Relaxed point defects in InGa2O3N (C2/m)

Each is one defect in a periodic cell, named by the atoms that it adds and removes. Nearby atoms may have rearranged, and its site needn't be the most stable one. Unless it was free, the lattice is the bulk crystal's, which may come from another functional.

N in place of one In atom (Ga24In11N13O36, charge -3, atomic moments summing to 0.7 μB), loosely relaxed in r2SCAN:
84
Lattice="0 -9.8278 0 8.7871 -4.9139 0.0479 -1.2098 0 11.2525" pbc="T T T"
O 5.5 -11.502 0.527
O 5.508 -8.173 0.53
O 5.549 -4.923 0.547
Ga 7.536 -11.482 0.813
Ga 7.538 -8.185 0.819
Ga 7.547 -4.921 0.801
N 0.799 -9.84 1.081
N 0.791 -6.557 1.106
N 0.789 -3.284 1.125
In 4.442 -9.83 1.403
In 4.361 -6.539 1.466
In 4.351 -3.312 1.474
O 7.4 -13.119 1.808
O 7.272 -9.837 1.774
O 7.372 -6.547 1.804
Ga 1.245 -8.205 1.96
Ga 1.326 -4.925 1.98
O 3.143 -4.933 1.994
Ga 1.261 -1.633 1.977
O 3.144 -11.411 2.15
O 3.131 -8.238 2.166
O 5.105 -6.712 3.397
O 5.148 -3.112 3.384
O 5.107 -9.81 3.464
Ga 6.952 -13.117 3.695
Ga 7.042 -9.86 3.675
Ga 6.911 -6.535 3.684
O 0.624 -4.976 3.741
O 0.77 -8.225 3.784
O 0.691 -1.59 3.775
In 3.95 -11.463 4.221
In 3.855 -8.16 4.237
O 2.508 -3.19 4.428
N 7.42 -11.491 4.585
N 7.369 -8.192 4.552
N 7.382 -4.917 4.583
Ga 0.654 -9.828 4.822
Ga 0.555 -3.3 4.752
Ga 0.721 -6.574 4.854
O 2.707 -9.891 5.071
O 2.567 -6.849 5.195
N 2.59 -4.027 5.536
O 4.908 -11.473 6.19
O 4.916 -8.203 6.218
Ga 6.916 -8.208 6.449
Ga 6.969 -11.453 6.457
Ga 6.946 -4.931 6.49
O 5.082 -5.009 6.567
N 0.218 -9.817 6.741
N 0.201 -3.284 6.703
N 0.202 -6.527 6.769
In 3.699 -6.512 6.926
In 3.739 -9.837 7.016
In 3.903 -3.347 7.059
O 6.833 -13.057 7.487
O 6.731 -9.832 7.457
O 6.947 -6.617 7.519
Ga 0.653 -8.173 7.604
Ga 0.715 -4.892 7.583
Ga 0.614 -1.655 7.593
O 2.538 -11.477 7.817
O 2.541 -8.213 7.841
O 2.543 -4.984 7.968
O 4.456 -9.851 9.092
O 4.457 -6.596 9.082
O 4.47 -3.265 9.13
Ga 6.363 -13.102 9.315
Ga 6.357 -9.83 9.314
Ga 6.318 -6.569 9.294
O 0.252 -8.195 9.475
O 0.205 -4.908 9.458
O 0.307 -1.652 9.488
In 3.186 -11.48 9.879
In 3.232 -8.19 9.875
In 3.269 -4.943 9.936
N 6.808 -4.929 10.143
N 6.808 -11.467 10.173
N 6.803 -8.189 10.178
Ga 0.076 -9.839 10.462
Ga 0.082 -6.545 10.475
Ga 0.076 -3.29 10.487
O 2.106 -9.82 10.73
O 2.091 -6.574 10.728
O 2.097 -3.293 10.731

N in place of one In atom (Ga24In11N13O36, charge -5, atomic moments summing to 0.8 μB), loosely relaxed in r2SCAN:
84
Lattice="0 -9.8278 0 8.7871 -4.9139 0.0479 -1.2098 0 11.2525" pbc="T T T"
O 5.527 -11.511 0.528
O 5.536 -8.153 0.514
O 5.57 -4.905 0.584
Ga 7.568 -11.486 0.765
Ga 7.566 -8.175 0.759
Ga 7.579 -4.907 0.811
N 0.82 -6.591 1.028
N 0.825 -3.245 1.035
N 0.836 -9.811 1.092
In 4.502 -9.817 1.413
In 4.404 -6.522 1.488
In 4.377 -3.296 1.494
O 7.277 -9.826 1.687
O 7.419 -13.098 1.799
O 7.413 -6.55 1.766
Ga 1.333 -4.923 1.833
Ga 1.28 -8.178 1.993
O 3.16 -4.916 2.02
Ga 1.287 -1.626 1.954
O 3.175 -11.397 2.166
O 3.177 -8.216 2.173
O 5.194 -12.913 3.392
O 5.216 -9.768 3.443
O 5.239 -6.708 3.381
O 0.528 -4.952 3.456
Ga 7.235 -9.811 3.639
Ga 7.027 -13.055 3.701
Ga 7.083 -6.538 3.684
O 0.637 -1.538 3.699
O 0.75 -8.184 3.784
In 4.03 -11.393 4.222
In 3.962 -8.109 4.238
N 7.463 -11.434 4.622
N 7.506 -8.169 4.609
N 7.382 -4.876 4.57
Ga 0.741 -9.796 4.81
Ga 0.753 -3.314 4.861
O 2.78 -9.725 5.031
Ga 0.759 -6.389 4.983
O 2.502 -2.531 5.125
O 2.609 -6.885 5.187
N 1.551 -4.757 5.768
O 4.918 -11.542 6.23
O 4.943 -8.2 6.231
O 4.854 -4.926 6.326
Ga 6.788 -4.921 6.397
Ga 6.924 -11.528 6.487
Ga 6.941 -8.195 6.476
N 0.237 -9.871 6.698
In 3.442 -3.45 6.742
N 0.075 -6.682 6.927
In 3.781 -9.885 6.982
In 3.687 -6.537 6.957
N 0.062 -3.259 6.995
O 6.687 -9.859 7.427
O 6.748 -6.521 7.438
O 6.76 -13.188 7.465
Ga 0.653 -8.282 7.613
Ga 0.711 -4.987 7.552
Ga 0.666 -1.626 7.609
O 2.557 -11.507 7.837
O 2.565 -8.261 7.839
O 2.554 -5.019 8.069
O 4.464 -9.852 9.084
O 4.471 -6.611 9.087
O 4.429 -3.299 9.076
Ga 6.286 -13.142 9.267
Ga 6.37 -9.851 9.271
Ga 6.342 -6.555 9.271
O 0.319 -8.254 9.498
O 0.226 -4.948 9.498
O 0.292 -1.607 9.495
In 3.258 -11.513 9.861
In 3.234 -8.202 9.871
In 3.312 -4.929 9.965
N 6.798 -11.506 10.115
N 6.817 -8.197 10.113
N 6.803 -4.928 10.16
Ga 0.1 -6.591 10.424
Ga 0.105 -3.287 10.418
Ga 0.105 -9.841 10.494
O 2.164 -9.855 10.754
O 2.133 -6.587 10.758
O 2.114 -3.272 10.751

Ga in place of one O atom (Ga25In12N12O35, charge +1), loosely relaxed in r2SCAN:
84
Lattice="0 -9.8278 0 8.7871 -4.9139 0.0479 -1.2098 0 11.2525" pbc="T T T"
O 5.523 -11.5 0.576
O 5.518 -8.143 0.578
Ga 7.494 -11.482 0.87
Ga 7.492 -8.166 0.869
Ga 7.858 -4.911 0.977
N 0.969 -9.827 1.115
N 0.707 -6.572 1.214
N 0.708 -3.251 1.215
In 4.461 -6.4 1.43
In 4.483 -3.432 1.427
In 4.46 -9.827 1.461
O 7.274 -13.176 1.816
O 7.276 -9.822 1.83
O 7.26 -6.47 1.81
Ga 1.386 -8.143 2.033
Ga 1.393 -1.682 2.032
Ga 1.162 -4.913 2.059
O 3.245 -11.502 2.203
O 3.24 -8.154 2.206
O 3.017 -4.917 2.284
O 5.067 -9.825 3.525
O 5.039 -6.53 3.552
O 5.042 -3.295 3.559
Ga 6.925 -13.12 3.708
Ga 6.968 -9.823 3.711
Ga 6.921 -6.527 3.706
O 0.87 -8.208 3.84
O 0.87 -1.619 3.836
O 0.787 -4.913 3.917
In 3.857 -11.472 4.29
In 3.854 -8.181 4.292
In 3.763 -4.911 4.305
N 7.395 -11.48 4.539
N 7.396 -8.165 4.537
N 7.434 -4.91 4.553
Ga 0.689 -9.828 4.852
Ga 0.662 -6.585 4.86
Ga 0.663 -3.24 4.859
O 2.711 -9.827 5.136
O 2.676 -6.583 5.147
O 2.676 -3.237 5.147
O 4.894 -11.451 6.247
O 4.894 -8.207 6.245
O 4.888 -4.916 6.214
Ga 6.891 -11.492 6.425
Ga 6.891 -8.162 6.423
Ga 6.935 -4.913 6.42
N 0.228 -9.83 6.741
N 0.14 -6.613 6.741
N 0.141 -3.221 6.74
In 3.708 -9.828 7.066
In 3.761 -6.537 7.073
In 3.762 -3.29 7.074
O 6.774 -13.132 7.424
O 6.783 -6.522 7.423
O 6.871 -9.826 7.47
Ga 0.447 -4.916 7.476
Ga 0.641 -8.21 7.614
O 2.393 -4.912 7.643
Ga 0.639 -1.622 7.612
O 2.514 -11.486 7.916
O 2.514 -8.167 7.917
O 4.485 -9.83 9.088
O 4.631 -6.649 9.058
O 4.623 -3.191 9.067
Ga 6.577 -13.053 9.281
Ga 6.354 -9.829 9.307
Ga 6.58 -6.607 9.279
O -0.024 -8.318 9.468
O 0.225 -4.919 9.492
O -0.022 -1.515 9.472
In 2.274 -4.919 9.793
In 3.342 -11.512 9.911
In 3.343 -8.145 9.91
N 6.81 -11.43 10.223
N 6.81 -8.228 10.224
Ga 4.562 -4.92 10.183
N 6.437 -4.918 10.306
Ga 0.384 -9.828 10.547
Ga -0.053 -6.637 10.577
Ga -0.051 -3.197 10.577
O 2.224 -9.827 10.717
O 1.865 -6.809 10.804
O 1.868 -3.029 10.794

Ga in place of one O atom (Ga25In12N12O35, charge +3), loosely relaxed in r2SCAN:
84
Lattice="0 -9.8278 0 8.7871 -4.9139 0.0479 -1.2098 0 11.2525" pbc="T T T"
O 5.512 -11.508 0.567
O 5.51 -8.148 0.57
Ga 7.507 -11.483 0.864
Ga 7.505 -8.17 0.864
Ga 7.953 -4.913 1.034
N 1.026 -9.829 1.138
N 0.74 -6.581 1.185
N 0.738 -3.249 1.184
In 4.379 -6.536 1.415
In 4.382 -3.294 1.414
In 4.46 -9.829 1.459
O 7.231 -13.196 1.787
O 7.287 -9.826 1.818
O 7.226 -6.456 1.786
Ga 1.377 -8.148 2.05
Ga 1.209 -4.915 2.009
Ga 1.378 -1.682 2.048
O 3.145 -4.913 2.12
O 3.228 -11.479 2.211
O 3.227 -8.177 2.212
O 5.056 -9.828 3.517
O 5.028 -6.515 3.471
O 5.029 -3.312 3.471
Ga 6.92 -13.121 3.703
Ga 6.952 -9.825 3.702
Ga 6.918 -6.53 3.704
O 0.848 -8.21 3.839
O 0.849 -1.622 3.838
O 0.898 -4.915 3.873
In 3.858 -11.471 4.304
In 3.857 -8.184 4.304
In 3.742 -4.913 4.27
N 7.396 -11.474 4.528
N 7.396 -8.175 4.529
N 7.415 -4.911 4.562
Ga 0.667 -6.579 4.848
Ga 0.666 -3.25 4.849
Ga 0.673 -9.829 4.864
O 2.697 -9.827 5.134
O 2.689 -6.582 5.138
O 2.69 -3.243 5.138
O 4.895 -11.454 6.247
O 4.895 -8.205 6.247
O 4.869 -4.916 6.175
Ga 6.894 -11.494 6.423
Ga 6.894 -8.16 6.424
Ga 6.916 -4.913 6.437
N 0.138 -6.621 6.736
N 0.138 -3.213 6.737
N 0.202 -9.832 6.768
In 3.702 -9.829 7.047
In 3.794 -6.526 7.068
In 3.793 -3.303 7.067
O 6.66 -13.129 7.449
O 6.657 -6.523 7.45
O 6.891 -9.826 7.47
Ga 0.409 -4.917 7.488
Ga 0.666 -8.206 7.617
Ga 0.666 -1.628 7.618
O 2.406 -4.915 7.69
O 2.546 -11.509 7.909
O 2.546 -8.144 7.91
O 4.482 -9.829 9.07
O 4.45 -6.397 9.235
O 4.454 -3.425 9.228
Ga 6.548 -13.078 9.299
Ga 6.351 -9.827 9.293
Ga 6.541 -6.574 9.3
O 0.012 -8.291 9.475
O 0.24 -4.916 9.496
O 0.014 -1.54 9.479
In 2.353 -4.916 9.733
In 3.348 -11.497 9.894
In 3.351 -8.159 9.894
N 6.776 -11.44 10.207
N 6.772 -8.21 10.206
N 6.539 -4.913 10.343
Ga 0.371 -9.828 10.538
Ga -0.05 -6.617 10.541
Ga -0.052 -3.213 10.539
Ga 4.68 -4.905 10.567
O 2.225 -9.825 10.719
O 1.947 -6.694 10.755
O 1.946 -3.138 10.754

Ga in place of one O atom (Ga25In12N12O35, charge +5), loosely relaxed in r2SCAN:
84
Lattice="0 -9.8278 0 8.7871 -4.9139 0.0479 -1.2098 0 11.2525" pbc="T T T"
O 5.473 -11.449 0.524
O 5.473 -8.207 0.524
O 5.513 -4.91 0.575
Ga 7.49 -11.452 0.772
Ga 7.488 -8.19 0.774
Ga 7.491 -4.904 0.846
N 0.739 -9.826 1.132
N 0.766 -6.53 1.095
N 0.767 -3.301 1.101
In 4.285 -9.827 1.226
In 4.384 -6.562 1.37
In 4.379 -3.262 1.372
O 7.19 -9.821 1.801
Ga 1.379 -4.917 1.841
O 7.343 -13.045 1.856
Ga 1.15 -8.174 1.948
O 7.344 -6.592 1.852
Ga 1.15 -1.65 1.945
O 3.122 -11.377 2.154
O 3.123 -8.275 2.153
O 3.186 -4.914 2.222
O 4.982 -6.649 3.45
O 4.972 -3.178 3.452
Ga 7.668 -9.827 3.551
Ga 6.846 -13.035 3.681
Ga 6.856 -6.611 3.681
O 0.761 -4.926 3.825
O 0.831 -8.066 3.875
O 0.837 -1.751 3.874
In 3.446 -11.571 4.189
In 3.472 -8.092 4.183
In 3.993 -4.912 4.224
N 7.355 -4.905 4.493
N 7.07 -11.302 4.622
N 7.121 -8.332 4.623
Ga 0.541 -9.825 4.793
Ga 0.914 -6.529 4.943
Ga 0.868 -3.298 4.937
O 2.523 -9.823 4.976
O 2.764 -6.417 5.178
O 2.729 -3.423 5.168
Ga 5.801 -9.848 5.355
O 4.679 -8.424 5.936
O 4.653 -11.258 5.951
O 4.959 -4.91 6.148
Ga 6.92 -4.912 6.422
Ga 7.258 -11.557 6.579
Ga 7.241 -8.102 6.58
N 0.157 -9.833 6.738
N 0.327 -6.55 6.752
N 0.314 -3.283 6.763
In 3.434 -9.83 7.041
In 3.928 -6.551 7.063
In 3.902 -3.279 7.055
O 6.657 -9.832 7.262
O 6.614 -13.064 7.402
O 6.594 -6.588 7.398
Ga 0.672 -8.228 7.648
Ga 0.818 -4.915 7.664
Ga 0.667 -1.608 7.652
O 2.529 -11.558 7.794
O 2.539 -8.096 7.785
O 2.659 -4.918 7.808
O 4.378 -9.826 9.005
O 4.461 -6.562 9.112
O 4.458 -3.264 9.102
Ga 6.343 -13.099 9.341
Ga 6.241 -9.826 9.284
Ga 6.349 -6.549 9.346
O 0.199 -8.181 9.447
O 0.251 -4.917 9.428
O 0.186 -1.648 9.45
In 3.201 -11.489 9.854
In 3.199 -8.164 9.853
In 3.233 -4.912 9.894
N 6.786 -11.432 10.133
N 6.786 -8.217 10.135
N 6.787 -4.907 10.182
Ga 0.046 -6.541 10.44
Ga 0.045 -3.289 10.442
Ga 0.02 -9.827 10.464
O 2.036 -9.827 10.624
O 2.074 -6.543 10.735
O 2.071 -3.279 10.734

Ga in place of one O atom (Ga25In12N12O35, charge -1), loosely relaxed in r2SCAN:
84
Lattice="0 -9.8278 0 8.7871 -4.9139 0.0479 -1.2098 0 11.2525" pbc="T T T"
O 5.615 -11.358 0.557
O 5.623 -8.364 0.562
Ga 7.551 -11.464 0.861
Ga 7.549 -8.224 0.864
Ga 7.88 -4.921 1.025
N 1.001 -9.845 1.091
N 0.785 -6.576 1.142
N 0.786 -3.302 1.144
In 4.424 -9.855 1.441
In 4.455 -6.575 1.381
In 4.455 -3.302 1.364
O 7.49 -13.116 1.902
O 7.468 -9.848 1.909
O 7.51 -6.564 1.903
Ga 1.342 -8.154 2.005
Ga 1.225 -4.939 2.008
Ga 1.337 -1.715 2
O 3.217 -11.499 2.198
O 3.219 -8.194 2.197
O 3.104 -4.938 2.224
O 5.083 -9.845 3.497
O 5.065 -6.584 3.531
O 5.057 -3.281 3.528
Ga 6.933 -13.116 3.71
Ga 6.972 -9.845 3.722
Ga 6.945 -6.566 3.71
O 0.905 -8.215 3.845
O 0.9 -1.649 3.841
O 0.867 -4.935 3.895
In 3.798 -4.93 4.239
In 3.857 -11.481 4.272
In 3.86 -8.207 4.277
N 7.425 -4.925 4.533
N 7.411 -11.489 4.568
N 7.413 -8.198 4.563
Ga 0.685 -9.845 4.839
Ga 0.676 -6.588 4.866
Ga 0.674 -3.276 4.86
O 2.712 -9.842 5.097
O 2.696 -6.59 5.114
O 2.691 -3.266 5.111
O 4.898 -11.443 6.197
O 4.9 -8.243 6.2
O 4.885 -4.927 6.152
Ga 6.895 -8.18 6.447
Ga 6.919 -4.924 6.413
Ga 6.891 -11.503 6.45
N 0.194 -9.843 6.705
N 0.151 -3.242 6.744
N 0.152 -6.615 6.751
In 3.754 -6.563 7.028
In 3.747 -3.29 7.022
In 3.692 -9.841 7.051
O 6.76 -13.152 7.437
O 6.754 -6.528 7.43
O 6.854 -9.839 7.478
Ga 0.487 -4.926 7.526
Ga 0.606 -8.241 7.625
O 2.424 -4.924 7.64
Ga 0.604 -1.617 7.62
O 2.476 -11.459 7.852
O 2.483 -8.216 7.853
O 4.546 -12.897 8.919
O 4.543 -6.746 8.934
O 4.475 -9.832 9.051
Ga 6.367 -13.111 9.312
Ga 6.33 -9.836 9.315
Ga 6.386 -6.565 9.308
O -0.089 -8.391 9.426
O -0.1 -1.475 9.427
O 0.304 -4.91 9.47
In 2.487 -4.907 9.758
In 3.354 -11.508 9.887
In 3.36 -8.151 9.894
N 6.813 -11.458 10.186
N 6.808 -8.215 10.191
N 6.273 -4.924 10.373
Ga 0.388 -9.844 10.509
Ga -0.032 -6.662 10.476
Ga -0.034 -3.199 10.48
O 1.824 -6.878 10.627
O 2.229 -9.83 10.698
O 1.827 -2.937 10.66
Ga 4.442 -4.963 11.137

Ga in place of one O atom (Ga25In12N12O35, charge -3), loosely relaxed in r2SCAN:
84
Lattice="0 -9.8278 0 8.7871 -4.9139 0.0479 -1.2098 0 11.2525" pbc="T T T"
O 5.57 -11.354 0.547
O 5.567 -8.34 0.548
Ga 5.639 -4.918 0.691
Ga 7.525 -11.463 0.815
Ga 7.523 -8.223 0.816
Ga 7.817 -4.928 0.772
N 0.842 -6.544 1.046
N 0.855 -3.326 1.044
N 0.905 -9.844 1.059
In 4.354 -9.85 1.405
In 4.117 -6.62 1.436
In 4.067 -3.252 1.42
O 7.494 -9.84 1.89
O 7.695 -12.951 2
Ga 1.106 -8.166 1.989
O 7.71 -6.739 2.007
Ga 1.091 -4.935 2.005
Ga 1.092 -1.697 1.99
O 3.054 -11.416 2.214
O 3.064 -8.27 2.211
O 2.907 -4.941 2.416
O 5.047 -9.844 3.466
O 5.013 -6.636 3.641
O 5.005 -3.227 3.629
Ga 6.874 -13.101 3.678
Ga 6.951 -9.84 3.714
Ga 6.883 -6.577 3.683
O 0.94 -8.201 3.899
O 0.705 -4.93 3.892
O 0.93 -1.655 3.9
In 3.762 -11.465 4.273
In 3.753 -8.22 4.274
In 3.843 -4.929 4.277
N 7.395 -4.922 4.516
N 7.382 -11.488 4.576
N 7.384 -8.192 4.578
Ga 0.641 -9.841 4.838
Ga 0.636 -6.563 4.869
Ga 0.635 -3.291 4.869
O 2.689 -9.843 5.146
O 2.656 -3.304 5.147
O 2.661 -6.548 5.153
O 4.89 -11.452 6.173
O 4.889 -8.238 6.172
O 4.903 -4.926 6.195
Ga 6.909 -11.471 6.44
Ga 6.908 -8.208 6.441
Ga 6.938 -4.923 6.415
N 0.193 -9.846 6.716
N 0.187 -6.565 6.753
N 0.187 -3.298 6.755
In 3.783 -6.584 7.009
In 3.77 -3.272 7.005
In 3.792 -9.843 7.058
O 6.763 -13.111 7.386
O 6.725 -9.839 7.44
O 6.751 -6.565 7.382
Ga 0.672 -8.21 7.574
Ga 0.661 -4.932 7.595
Ga 0.673 -1.652 7.576
O 2.547 -11.453 7.809
O 2.549 -8.226 7.806
O 2.548 -4.928 7.805
O 4.521 -6.685 8.969
O 4.52 -3.168 8.958
O 4.482 -9.839 9.086
Ga 6.38 -13.125 9.264
Ga 6.383 -9.839 9.314
Ga 6.389 -6.55 9.265
O 0.202 -8.208 9.376
O 0.153 -4.932 9.405
O 0.176 -1.651 9.372
In 3.185 -4.924 9.839
In 3.315 -11.492 9.896
In 3.302 -8.188 9.895
N 6.966 -4.92 10.015
N 6.803 -11.491 10.159
N 6.8 -8.187 10.163
Ga 0.155 -9.842 10.365
Ga 0.056 -6.586 10.412
Ga 0.05 -3.276 10.407
O 1.959 -3.155 10.544
O 1.969 -6.685 10.57
O 2.113 -9.843 10.678

Ga in place of one O atom (Ga25In12N12O35, charge +2, atomic moments summing to 0.8 μB), loosely relaxed in r2SCAN:
84
Lattice="0 -9.8278 0 8.7871 -4.9139 0.0479 -1.2098 0 11.2525" pbc="T T T"
O 5.519 -11.491 0.57
O 5.512 -8.151 0.575
Ga 7.501 -11.479 0.868
Ga 7.497 -8.168 0.868
Ga 7.9 -4.91 0.998
N 0.992 -9.829 1.125
N 0.725 -6.578 1.202
N 0.723 -3.249 1.202
In 4.407 -6.492 1.419
In 4.437 -3.347 1.416
In 4.446 -9.829 1.458
O 7.253 -13.182 1.802
O 7.295 -9.823 1.828
O 7.24 -6.463 1.795
Ga 1.375 -8.149 2.043
Ga 1.194 -4.914 2.028
Ga 1.382 -1.681 2.041
O 3.235 -11.495 2.207
O 3.227 -8.169 2.213
O 3.101 -4.918 2.174
O 5.058 -9.827 3.517
O 5.03 -6.523 3.503
O 5.033 -3.304 3.512
Ga 6.922 -13.119 3.705
Ga 6.952 -9.824 3.704
Ga 6.917 -6.528 3.702
O 0.859 -8.208 3.842
O 0.863 -1.621 3.839
O 0.877 -4.914 3.894
In 3.855 -11.472 4.3
In 3.854 -8.183 4.302
In 3.745 -4.913 4.284
N 7.4 -11.472 4.531
N 7.399 -8.172 4.53
N 7.423 -4.911 4.554
Ga 0.68 -9.829 4.858
Ga 0.668 -6.579 4.854
Ga 0.669 -3.247 4.854
O 2.703 -9.827 5.134
O 2.685 -6.583 5.147
O 2.686 -3.241 5.148
O 4.897 -11.453 6.245
O 4.897 -8.207 6.243
O 4.875 -4.917 6.191
Ga 6.895 -11.491 6.423
Ga 6.895 -8.162 6.423
Ga 6.925 -4.914 6.427
N 0.141 -6.615 6.739
N 0.141 -3.219 6.739
N 0.212 -9.831 6.753
In 3.709 -9.829 7.053
In 3.784 -6.532 7.076
In 3.786 -3.298 7.077
O 6.715 -13.129 7.43
O 6.718 -6.525 7.432
O 6.88 -9.826 7.471
Ga 0.433 -4.916 7.488
Ga 0.656 -8.209 7.613
Ga 0.656 -1.624 7.615
O 2.404 -4.914 7.7
O 2.531 -11.495 7.908
O 2.531 -8.161 7.908
O 4.486 -9.831 9.077
O 4.555 -6.536 9.142
O 4.557 -3.292 9.146
Ga 6.557 -13.062 9.285
Ga 6.356 -9.828 9.302
Ga 6.547 -6.593 9.286
O -0.005 -8.305 9.467
O 0.227 -4.918 9.503
O -0.004 -1.526 9.472
In 2.295 -4.92 9.79
In 3.342 -11.499 9.899
In 3.348 -8.158 9.897
N 6.796 -11.435 10.216
N 6.791 -8.218 10.217
N 6.484 -4.915 10.322
Ga 4.602 -4.903 10.392
Ga 0.374 -9.828 10.538
Ga -0.054 -6.636 10.562
Ga -0.055 -3.195 10.561
O 2.22 -9.825 10.718
O 1.901 -6.773 10.786
O 1.901 -3.064 10.776

Ga in place of one O atom (Ga25In12N12O35, charge +4, atomic moments summing to 0.7 μB), loosely relaxed in r2SCAN:
84
Lattice="0 -9.8278 0 8.7871 -4.9139 0.0479 -1.2098 0 11.2525" pbc="T T T"
O 5.476 -11.458 0.527
O 5.479 -8.197 0.531
O 5.51 -4.91 0.562
Ga 7.493 -11.478 0.769
Ga 7.493 -8.175 0.771
Ga 7.497 -4.903 0.825
N 0.741 -9.82 1.12
N 0.769 -6.534 1.112
N 0.769 -3.301 1.12
In 4.343 -9.827 1.302
In 4.399 -6.562 1.382
In 4.391 -3.26 1.385
O 7.329 -13.063 1.849
O 7.195 -9.827 1.767
O 7.353 -6.575 1.84
Ga 1.4 -4.919 1.839
Ga 1.169 -1.637 1.942
Ga 1.182 -8.181 1.955
O 3.121 -11.391 2.157
O 3.129 -8.255 2.168
O 3.2 -4.917 2.223
Ga 7.749 -9.829 3.493
O 5.003 -6.627 3.467
O 4.965 -3.186 3.474
Ga 6.846 -13.047 3.676
Ga 6.883 -6.591 3.672
O 0.809 -4.94 3.824
O 0.836 -8.093 3.877
O 0.882 -1.703 3.881
In 3.445 -11.537 4.207
In 3.56 -8.135 4.198
In 3.958 -4.909 4.242
N 7.357 -4.9 4.505
N 7.113 -11.297 4.557
N 7.233 -8.313 4.555
Ga 0.555 -9.811 4.826
Ga 5.658 -9.88 4.859
Ga 0.785 -3.271 4.943
Ga 0.897 -6.555 4.954
O 2.561 -9.8 5.078
O 2.761 -6.472 5.17
O 2.683 -3.393 5.165
O 4.785 -11.292 6.001
O 4.868 -8.408 5.999
O 4.927 -4.904 6.154
Ga 6.904 -4.909 6.436
Ga 7.094 -11.484 6.55
Ga 7.06 -8.183 6.547
N 0.233 -6.554 6.729
N 0.132 -9.831 6.75
N 0.206 -3.278 6.76
In 3.608 -9.83 7.073
In 3.909 -6.554 7.067
In 3.859 -3.272 7.052
O 6.612 -13.064 7.406
O 6.708 -9.842 7.424
O 6.577 -6.586 7.399
Ga 0.661 -8.213 7.623
Ga 0.737 -4.913 7.642
Ga 0.651 -1.62 7.63
O 2.53 -11.517 7.78
O 2.549 -8.13 7.765
O 2.602 -4.922 7.798
O 4.392 -9.825 9.075
O 4.432 -6.56 9.123
O 4.425 -3.267 9.105
Ga 6.314 -13.101 9.324
Ga 6.279 -9.828 9.311
Ga 6.325 -6.548 9.33
O 0.244 -8.184 9.447
O 0.262 -4.92 9.448
O 0.224 -1.645 9.455
In 3.167 -11.481 9.865
In 3.163 -8.172 9.864
In 3.189 -4.912 9.89
N 6.79 -11.458 10.149
N 6.792 -8.196 10.15
N 6.788 -4.906 10.164
Ga 0.041 -6.55 10.444
Ga 0.04 -3.285 10.445
Ga 0.028 -9.826 10.457
O 2.047 -9.826 10.69
O 2.065 -6.544 10.758
O 2.061 -3.279 10.756

Ga in place of one O atom (Ga25In12N12O35, charge -2, atomic moments summing to 0.8 μB), loosely relaxed in r2SCAN:
84
Lattice="0 -9.8278 0 8.7871 -4.9139 0.0479 -1.2098 0 11.2525" pbc="T T T"
Ga 5.667 -4.96 0.365
O 5.562 -11.374 0.569
O 5.575 -8.367 0.554
Ga 7.536 -11.463 0.838
Ga 7.532 -8.228 0.836
Ga 7.804 -4.925 0.95
N 0.923 -9.846 1.099
N 0.822 -6.55 1.073
N 0.817 -3.325 1.07
In 4.321 -9.854 1.398
In 4.247 -6.641 1.412
In 4.231 -3.24 1.391
O 7.475 -9.847 1.898
O 7.656 -13.005 1.99
Ga 1.173 -8.162 1.998
O 7.672 -6.686 1.998
Ga 1.167 -4.934 1.991
Ga 1.159 -1.708 1.999
O 3.097 -11.464 2.208
O 3.103 -8.235 2.213
O 3.027 -4.922 2.305
O 5.031 -9.846 3.463
O 5.026 -3.252 3.533
O 5.027 -6.612 3.568
Ga 6.899 -13.101 3.705
Ga 6.92 -9.843 3.706
Ga 6.901 -6.579 3.707
O 0.928 -8.199 3.891
O 0.822 -4.931 3.882
O 0.93 -1.66 3.893
In 3.784 -11.476 4.265
In 3.787 -8.212 4.275
In 3.813 -4.928 4.26
N 7.405 -4.924 4.53
N 7.391 -11.473 4.571
N 7.391 -8.209 4.57
Ga 0.655 -9.841 4.841
Ga 0.652 -6.565 4.861
Ga 0.651 -3.293 4.858
O 2.692 -9.842 5.127
O 2.688 -6.562 5.147
O 2.69 -3.291 5.144
O 4.9 -11.44 6.17
O 4.901 -8.243 6.179
O 4.906 -4.926 6.16
Ga 6.915 -11.475 6.447
Ga 6.914 -8.2 6.446
Ga 6.939 -4.922 6.427
N 0.195 -9.841 6.72
N 0.178 -6.581 6.744
N 0.178 -3.274 6.74
In 3.75 -9.841 7.041
In 3.809 -6.57 7.028
In 3.809 -3.279 7.023
O 6.72 -13.116 7.402
O 6.722 -6.556 7.399
O 6.795 -9.837 7.467
Ga 0.671 -8.213 7.586
Ga 0.602 -4.926 7.556
Ga 0.669 -1.642 7.583
O 2.512 -4.922 7.727
O 2.54 -11.464 7.814
O 2.543 -8.211 7.815
O 4.491 -6.652 9.01
O 4.489 -3.186 9.001
O 4.468 -9.838 9.066
Ga 6.362 -13.126 9.288
Ga 6.337 -9.836 9.315
Ga 6.368 -6.548 9.285
O 0.118 -8.237 9.372
O 0.339 -4.92 9.45
O 0.115 -1.626 9.372
In 2.806 -4.91 9.805
In 3.309 -11.482 9.888
In 3.31 -8.187 9.894
N 6.875 -4.922 10.111
N 6.802 -11.468 10.165
N 6.798 -8.203 10.163
Ga 0.12 -9.844 10.405
Ga 0.021 -6.609 10.426
Ga 0.013 -3.248 10.427
O 1.923 -6.762 10.616
O 1.919 -3.061 10.639
O 2.098 -9.836 10.674
